Relaxed structures from a DFT study of C on As's site at the Ga core of the 90° Shockley partial in GaAs (F-43m)

They can include metastable forms and reference structures, such as a clean host or a free molecule. Learned potentials proposed many of the starting structures, and made any amorphous part.

The defect in the dipole's cell (As287CGa288, charge +1), relaxed in r2SCAN:
576
Lattice="19.6274 -19.6999 0.0151 21.968 19.6999 -0.0305 0 0 16.0337" pbc="T T T"
As 20.44 -16.826 0.017
Ga 22.731 -15.996 0.022
As 15.679 -13.529 0.014
As 22.625 -13.54 0.013
Ga 18.003 -12.712 0.015
Ga 24.907 -12.686 0.011
As 17.97 -10.252 0.009
As 10.979 -10.244 0.028
As 24.881 -10.242 0.003
Ga 13.308 -9.397 0.011
Ga 20.29 -9.438 0.006
As 20.326 -6.979 0.002
As 27.203 -6.993 -0.002
Ga 15.7 -6.158 0
Ga 22.643 -6.156 -0.001
Ga 29.506 -6.204 0.017
Ga 8.618 -6.093 0.022
As 22.763 -3.695 -0.005
As 29.564 -3.746 0.009
As 8.546 -3.63 0.035
Ga 3.826 -2.869 0.024
As 18.485 -0.426 0.01
Ga 1.116 0.416 0.025
Ga 20.825 0.422 -0.009
Ga 14.36 0.636 0.004
As 35.446 2.827 0.004
As 7.626 2.87 0.005
As 21.125 2.868 -0.009
Ga 23.464 3.71 -0.01
Ga 37.759 3.712 -0.009
As 30.6 6.11 0.032
As 16.684 6.17 -0.003
As 23.577 6.165 -0.005
Ga 18.99 6.978 -0.007
Ga 25.911 6.983 0.001
Ga 32.938 6.965 0.004
As 12.135 9.398 -0.009
As 19.016 9.426 0
As 25.952 9.445 -0.001
Ga 14.429 10.199 0.025
Ga 21.317 10.259 -0.007
Ga 28.28 10.274 0.013
As 21.284 12.715 -0.009
As 28.265 12.742 0
Ga 16.69 13.46 -0.01
Ga 23.589 13.542 -0.01
As 23.485 15.998 -0.018
Ga 18.854 16.797 -0.02
As 3.462 -0.418 0.088
Ga 8.057 0.416 0.11
Ga 30.585 3.623 0.084
As 14.406 12.638 0.067
Ga 31.875 -3.017 0.214
As 32.432 -0.627 0.724
As 34.726 -0.618 1.742
As 12.229 -3.527 1.922
Ga 14.644 -2.86 1.939
As 28.788 -0.476 1.944
Ga 24.316 0.427 1.927
As 16.985 -16.816 2.014
Ga 19.29 -15.986 2.02
As 19.172 -13.535 2.016
As 26.046 -13.513 2.002
Ga 14.471 -12.741 2.019
Ga 21.476 -12.716 2.015
As 14.465 -10.257 2.013
As 21.441 -10.262 2.008
As 28.306 -10.26 1.993
Ga 30.615 -9.511 2.002
Ga 9.817 -9.377 2.037
Ga 16.802 -9.437 2.016
Ga 23.742 -9.437 2.008
As 30.608 -7.084 2.006
As 16.843 -6.969 2.017
As 23.771 -6.984 2.002
As 9.827 -6.88 2.031
Ga 19.179 -6.159 2.006
Ga 26.075 -6.177 1.999
Ga 12.163 -6.024 1.99
As 5.046 -3.661 2.034
As 19.303 -3.697 2.009
As 26.167 -3.72 1.993
Ga 35.109 -3.037 2.007
Ga 21.64 -2.865 1.995
Ga 28.471 -2.934 2.009
As 21.955 -0.415 1.977
Ga 17.358 0.419 2.009
Ga 39.28 0.431 1.973
As 4.246 2.874 2.012
As 10.904 2.929 2.004
As 17.668 2.861 1.996
As 24.628 2.873 1.981
Ga 34.156 3.576 2.009
Ga 6.502 3.747 1.998
Ga 19.994 3.693 1.992
Ga 27.004 3.674 1.994
As 20.111 6.146 1.998
As 27.086 6.143 1.999
As 34.101 6.077 1.997
As 13.247 6.185 2.002
Ga 8.698 7.01 1.963
Ga 15.552 6.958 2.013
Ga 22.426 6.986 1.999
Ga 29.435 6.951 2.042
As 15.571 9.398 2.024
As 22.47 9.443 1.999
As 29.464 9.441 2.018
Ga 17.863 10.227 2.006
Ga 24.788 10.275 2.001
As 17.831 12.677 2.005
As 24.77 12.736 1.997
Ga 20.117 13.518 1.996
Ga 27.091 13.579 2.008
As 20.01 15.973 1.984
Ga 22.291 16.813 1.983
As 21.968 19.271 1.989
Ga 32.892 -6.305 2.113
Ga 7.373 -2.787 2.093
As 14.962 -0.411 2.072
Ga 4.665 0.429 2.066
Ga 11.118 0.489 2.138
As 31.707 2.774 2.137
Ga 13.184 3.754 2.059
As 32.857 -3.874 2.238
As 7.058 -0.33 2.201
Ga 31.033 0.398 2.45
C 11.717 -0.363 3.833
Ga 11.349 -2.37 3.93
As 38.084 -0.43 3.918
Ga 27.641 0.406 3.897
Ga 35.699 0.416 3.881
As 20.442 -16.827 4.022
Ga 22.731 -15.994 4.03
As 15.676 -13.541 4.018
As 22.619 -13.545 4.02
Ga 18.001 -12.721 4.018
Ga 24.908 -12.723 4.019
As 10.981 -10.256 4.03
As 17.973 -10.262 4.014
As 24.866 -10.277 4.011
Ga 27.159 -9.479 4.002
Ga 13.304 -9.386 4.011
Ga 20.292 -9.444 4.012
As 20.329 -6.986 4.006
As 27.16 -7.046 4.004
As 13.328 -6.895 3.994
Ga 29.469 -6.337 4.009
Ga 22.642 -6.159 4.004
Ga 15.68 -6.103 4.012
Ga 8.697 -5.929 4.034
As 29.462 -3.921 3.998
As 36.241 -3.77 4.03
As 22.76 -3.703 3.995
As 15.758 -3.633 4.015
As 8.782 -3.407 4.038
Ga 3.796 -2.877 4.024
Ga 18.137 -2.863 4.001
Ga 25.074 -2.878 3.992
As 3.465 -0.42 4.021
As 18.436 -0.412 4.03
As 25.339 -0.424 3.964
Ga 1.142 0.419 3.998
Ga 20.816 0.421 3.989
As 14.237 2.77 3.997
As 28.144 2.83 4.021
As 21.13 2.868 3.99
As 35.417 2.858 3.997
As 7.58 2.984 4.027
Ga 16.53 3.649 4.005
Ga 23.472 3.704 3.986
Ga 37.757 3.7 3.981
Ga 9.832 3.852 4.021
As 16.656 6.11 4.01
As 23.589 6.165 3.995
As 9.835 6.265 3.974
Ga 18.961 6.947 4.002
Ga 32.94 6.949 4.01
Ga 12.134 7.014 4.007
Ga 25.924 6.995 3.999
As 12.131 9.44 4.006
As 19.003 9.401 4.004
As 25.975 9.467 4
Ga 14.439 10.192 4.036
Ga 21.304 10.245 4.003
Ga 28.309 10.323 4.012
As 21.274 12.702 3.999
As 28.329 12.813 4.003
Ga 16.691 13.479 4.017
Ga 23.577 13.532 3.997
As 23.465 15.987 3.989
Ga 18.857 16.817 3.981
Ga 13.621 0.297 4.068
Ga 30.568 3.615 4.131
As 30.595 6.102 4.073
As 14.425 12.62 4.076
Ga 31.671 -3.044 4.242
Ga 8.134 0.593 4.281
As 31.153 -0.639 4.769
Ga 10.457 0.472 5.19
As 28.847 -0.623 5.757
As 34.783 -0.48 5.929
Ga 39.261 0.42 5.933
As 10.944 2.852 5.916
As 16.962 -16.825 6.02
Ga 19.276 -15.999 6.025
As 19.162 -13.544 6.025
As 26.04 -13.506 6.037
Ga 14.509 -12.7 6.023
Ga 21.469 -12.726 6.026
As 21.433 -10.27 6.019
As 14.485 -10.23 6.01
As 28.305 -10.249 6.013
Ga 30.61 -9.486 6.029
Ga 9.818 -9.378 6.029
Ga 16.817 -9.423 6.012
Ga 23.734 -9.448 6.014
As 30.606 -7.056 6.036
As 16.854 -6.962 6.001
As 23.757 -6.998 6.011
As 9.83 -6.882 6.026
Ga 19.187 -6.154 6.005
Ga 26.061 -6.205 6.009
Ga 12.163 -6.008 5.988
As 26.127 -3.758 6.006
As 5.016 -3.691 6.018
As 19.309 -3.696 5.992
As 12.22 -3.505 5.982
Ga 28.427 -3.029 5.982
Ga 21.644 -2.866 5.996
Ga 35.084 -2.945 6.018
Ga 7.329 -2.805 5.988
As 21.95 -0.416 5.984
Ga 17.238 0.421 6.025
Ga 24.28 0.438 5.979
As 4.227 2.877 6.024
As 17.673 2.855 6.002
As 24.607 2.882 5.998
Ga 13.199 3.722 5.974
Ga 19.995 3.685 5.994
Ga 26.968 3.701 5.995
Ga 34.236 3.692 6.039
Ga 6.487 3.753 6.038
As 20.113 6.143 6.002
As 13.253 6.164 5.992
As 27.073 6.163 6.01
As 34.154 6.156 6.013
Ga 8.696 7.019 5.992
Ga 15.549 6.958 6.016
Ga 22.428 6.977 5.999
Ga 29.419 6.98 6.047
As 15.575 9.398 6.036
As 22.469 9.434 6.003
As 29.459 9.459 6.022
Ga 17.869 10.22 6.009
Ga 24.785 10.261 6.003
As 17.843 12.666 6.008
As 24.759 12.72 5.999
Ga 20.121 13.529 6.001
Ga 27.075 13.556 5.997
As 20.013 15.987 5.99
Ga 22.297 16.825 5.992
As 21.991 19.286 5.971
Ga 32.901 -6.292 6.09
Ga 14.623 -2.793 6.066
As 6.786 -0.39 6.084
As 14.827 -0.34 6.128
Ga 4.499 0.419 6.055
As 32.871 -3.858 6.171
As 31.908 2.825 6.151
Ga 32.553 0.443 6.459
As 10.227 -0.385 7.584
Ga 10.823 -2.763 7.917
As 25.492 -0.421 7.921
Ga 27.89 0.419 7.889
Ga 35.938 0.391 7.886
Ga 9.872 3.743 7.923
As 20.433 -16.828 8.034
Ga 22.721 -15.998 8.038
As 15.681 -13.53 8.031
As 22.622 -13.541 8.032
Ga 18.004 -12.712 8.031
Ga 24.903 -12.685 8.028
As 17.971 -10.252 8.022
As 10.979 -10.243 8.037
As 24.879 -10.24 8.022
Ga 13.309 -9.397 8.01
Ga 20.29 -9.437 8.022
Ga 27.178 -9.431 8.014
As 20.326 -6.978 8.014
As 27.201 -6.986 8.018
As 13.344 -6.916 7.977
Ga 22.643 -6.154 8.014
Ga 29.507 -6.202 8.033
Ga 8.601 -6.107 8.035
Ga 15.7 -6.144 8.008
As 36.234 -3.794 8.005
As 8.513 -3.653 8.026
As 15.838 -3.69 8.001
As 22.761 -3.693 8.004
As 29.564 -3.744 8.026
Ga 3.825 -2.865 8.033
Ga 18.188 -2.869 8.002
Ga 25.081 -2.865 8.003
As 18.494 -0.422 7.963
As 38.239 -0.435 7.973
Ga 1.128 0.415 8.044
Ga 20.824 0.422 7.971
As 35.447 2.827 8.022
As 7.626 2.873 8.011
As 21.129 2.868 7.999
As 28.178 2.859 7.977
As 14.349 2.996 7.996
Ga 23.464 3.709 8.001
Ga 37.76 3.711 8.009
Ga 16.628 3.753 8.007
As 30.599 6.11 8.046
As 9.843 6.184 7.965
As 16.709 6.185 8.017
As 23.577 6.163 8.008
Ga 12.131 6.981 7.991
Ga 19.002 6.993 8.01
Ga 25.909 6.979 8.015
Ga 32.937 6.965 8.016
As 12.133 9.41 8.003
As 19.025 9.438 8.016
As 25.948 9.44 8.014
Ga 14.43 10.204 8.039
Ga 21.323 10.267 8.008
Ga 28.274 10.266 8.027
As 21.287 12.722 8.006
As 28.253 12.73 8.011
Ga 16.692 13.464 8.006
Ga 23.591 13.546 8.005
As 23.486 16.002 7.997
Ga 18.857 16.8 7.999
As 3.478 -0.413 8.1
Ga 7.945 0.399 8.063
Ga 30.583 3.623 8.099
As 14.407 12.643 8.083
Ga 31.875 -3.016 8.231
Ga 13.879 0.611 8.255
As 32.431 -0.626 8.741
Ga 11.643 0.61 9.3
As 34.726 -0.616 9.76
As 12.24 -3.566 9.874
Ga 24.321 0.428 9.932
As 10.967 2.925 9.92
As 16.986 -16.815 10.035
Ga 19.292 -15.987 10.04
As 19.172 -13.535 10.034
As 26.048 -13.516 10.016
Ga 14.469 -12.738 10.034
Ga 21.477 -12.717 10.035
As 14.462 -10.252 10.023
As 21.44 -10.261 10.027
As 28.307 -10.265 10.006
Ga 30.613 -9.508 10.016
Ga 9.817 -9.387 10.047
Ga 16.802 -9.441 10.027
Ga 23.741 -9.435 10.027
As 30.607 -7.082 10.023
As 16.843 -6.975 10.022
As 23.769 -6.981 10.02
As 9.832 -6.896 10.033
Ga 19.179 -6.159 10.018
Ga 26.073 -6.175 10.02
Ga 12.179 -6.049 9.963
As 5.038 -3.668 10.047
As 19.31 -3.697 10.014
As 26.164 -3.717 10.011
Ga 35.109 -3.036 10.025
Ga 21.645 -2.861 10.007
Ga 28.469 -2.934 10.026
Ga 14.679 -2.825 9.978
As 28.78 -0.474 9.96
As 15.221 -0.415 10.018
As 21.966 -0.411 9.967
Ga 17.503 0.413 10.011
Ga 39.292 0.432 9.997
As 4.241 2.865 10.025
As 17.715 2.868 10.004
As 24.628 2.875 9.996
Ga 34.155 3.577 10.026
Ga 6.493 3.742 9.989
Ga 20.018 3.702 10.008
Ga 27.003 3.673 10.01
Ga 13.203 3.824 9.965
As 27.084 6.141 10.014
As 34.099 6.078 10.012
As 13.269 6.239 10.012
As 20.128 6.155 10.013
Ga 8.702 7.003 9.96
Ga 15.573 6.989 10.018
Ga 22.436 6.991 10.014
As 15.583 9.422 10.039
As 22.474 9.448 10.015
As 29.463 9.434 10.031
Ga 17.874 10.243 10.021
Ga 24.79 10.275 10.017
As 17.838 12.69 10.022
As 24.768 12.735 10.013
Ga 20.124 13.527 10.013
Ga 27.087 13.571 10.019
As 20.017 15.98 10.002
Ga 22.299 16.818 10.002
As 21.988 19.276 10.016
Ga 32.892 -6.304 10.13
Ga 7.362 -2.8 10.075
Ga 4.68 0.421 10.091
Ga 29.434 6.947 10.057
As 7.076 -0.343 10.222
As 31.704 2.774 10.153
As 32.856 -3.873 10.256
Ga 31.027 0.399 10.466
As 11.755 -0.359 11.654
Ga 11.191 -2.757 11.938
As 38.084 -0.429 11.933
Ga 27.634 0.406 11.916
Ga 35.698 0.417 11.897
As 14.29 2.876 11.949
Ga 9.846 3.812 11.935
As 20.449 -16.827 12.044
Ga 22.74 -16 12.048
As 15.673 -13.535 12.036
As 22.623 -13.549 12.039
Ga 18 -12.72 12.035
Ga 24.912 -12.725 12.032
As 10.98 -10.26 12.045
As 17.97 -10.261 12.03
As 24.867 -10.28 12.028
Ga 27.164 -9.49 12.02
Ga 13.303 -9.387 12.026
Ga 20.289 -9.442 12.029
As 27.161 -7.053 12.022
As 20.326 -6.983 12.022
As 13.323 -6.898 12.004
Ga 29.468 -6.338 12.028
Ga 22.639 -6.155 12.022
Ga 15.685 -6.134 12.023
Ga 8.68 -6.009 12.045
As 29.459 -3.922 12.015
As 36.242 -3.768 12.048
As 15.79 -3.669 12.015
As 22.759 -3.698 12.013
As 8.71 -3.501 12.048
Ga 3.808 -2.877 12.044
Ga 18.171 -2.869 12.018
Ga 25.073 -2.874 12.011
As 18.565 -0.427 12.029
As 25.33 -0.419 11.983
Ga 1.166 0.42 12.03
Ga 14.052 0.416 11.963
Ga 20.899 0.422 12.012
As 28.141 2.829 12.038
As 21.148 2.874 12.011
As 35.416 2.86 12.014
As 7.58 2.977 12.022
Ga 16.585 3.692 11.996
Ga 23.482 3.707 12.007
Ga 37.755 3.705 11.999
As 16.682 6.143 12.019
As 9.843 6.237 11.963
As 23.593 6.167 12.014
Ga 32.938 6.947 12.027
Ga 12.132 7.021 12.009
Ga 18.983 6.966 12.014
Ga 25.925 6.991 12.017
As 12.129 9.445 12.024
As 19.014 9.417 12.02
As 25.971 9.46 12.017
Ga 21.313 10.255 12.019
Ga 28.303 10.303 12.028
As 21.28 12.71 12.017
As 28.312 12.787 12.018
Ga 16.692 13.481 12.034
Ga 23.584 13.537 12.015
As 23.474 15.992 12.009
Ga 18.859 16.818 11.999
As 3.502 -0.417 12.066
Ga 30.565 3.613 12.148
As 30.593 6.1 12.09
Ga 14.439 10.195 12.05
As 14.425 12.623 12.093
Ga 31.668 -3.045 12.259
Ga 8.073 0.589 12.341
As 31.148 -0.639 12.785
Ga 10.349 0.663 13.353
As 28.842 -0.624 13.774
As 34.779 -0.481 13.943
Ga 39.259 0.421 13.947
As 10.931 2.967 13.936
Ga 13.209 3.74 13.927
As 16.964 -16.823 14.037
Ga 19.279 -15.998 14.044
As 19.163 -13.543 14.042
Ga 14.505 -12.694 14.043
Ga 21.47 -12.725 14.041
As 21.432 -10.27 14.035
As 28.313 -10.274 14.028
As 14.479 -10.223 14.033
Ga 30.611 -9.492 14.049
Ga 16.815 -9.429 14.033
Ga 23.734 -9.448 14.03
As 16.853 -6.97 14.023
As 23.756 -6.997 14.027
As 9.832 -6.9 14.049
Ga 19.186 -6.158 14.027
Ga 26.061 -6.207 14.025
Ga 12.174 -6.053 14.031
As 26.126 -3.759 14.023
As 5.022 -3.696 14.041
As 19.319 -3.7 14.018
As 12.221 -3.562 14.038
Ga 28.425 -3.03 14
Ga 14.642 -2.876 14.047
Ga 21.653 -2.865 14.02
Ga 35.082 -2.946 14.034
Ga 7.34 -2.833 14.046
As 15.057 -0.425 14.014
As 21.965 -0.415 14.035
Ga 17.433 0.42 14.019
Ga 24.291 0.439 14.014
As 4.247 2.873 14.045
As 17.686 2.868 14.013
As 24.61 2.884 14.022
Ga 20.012 3.695 14.015
Ga 26.97 3.701 14.016
Ga 6.506 3.753 14.047
As 20.119 6.15 14.02
As 13.256 6.177 14.001
As 27.074 6.162 14.03
As 34.152 6.157 14.031
Ga 8.713 6.985 13.998
Ga 15.555 6.966 14.02
Ga 22.434 6.98 14.018
As 22.471 9.437 14.022
As 29.457 9.453 14.041
Ga 17.871 10.221 14.025
Ga 24.788 10.261 14.022
As 17.844 12.666 14.026
As 24.761 12.72 14.019
Ga 20.123 13.529 14.019
Ga 27.08 13.549 14.02
As 20.015 15.987 14.007
Ga 22.299 16.825 14.011
As 21.988 19.285 13.986
As 26.049 -13.51 14.052
Ga 9.818 -9.392 14.051
As 30.606 -7.061 14.055
Ga 32.9 -6.294 14.108
Ga 4.535 0.417 14.115
Ga 34.234 3.693 14.057
Ga 29.419 6.976 14.067
As 15.576 9.403 14.051
As 32.869 -3.859 14.188
As 6.844 -0.414 14.188
As 31.906 2.826 14.168
Ga 32.55 0.443 14.474
As 10.532 -0.292 15.89
Ga 27.894 0.419 15.911
Ga 35.934 0.39 15.899
Ga 27.183 -9.441 16.026
As 13.339 -6.914 16.034
As 36.231 -3.798 16.021
As 15.841 -3.701 16.018
Ga 18.193 -2.878 16.024
Ga 25.083 -2.865 16.023
Ga 10.869 -2.745 15.995
As 25.498 -0.422 15.951
As 38.232 -0.437 15.984
As 28.18 2.859 15.997
As 14.265 3.019 16.014
Ga 9.858 3.747 15.98
Ga 16.614 3.734 16.02
As 9.846 6.183 16.008
Ga 12.135 6.967 16.014
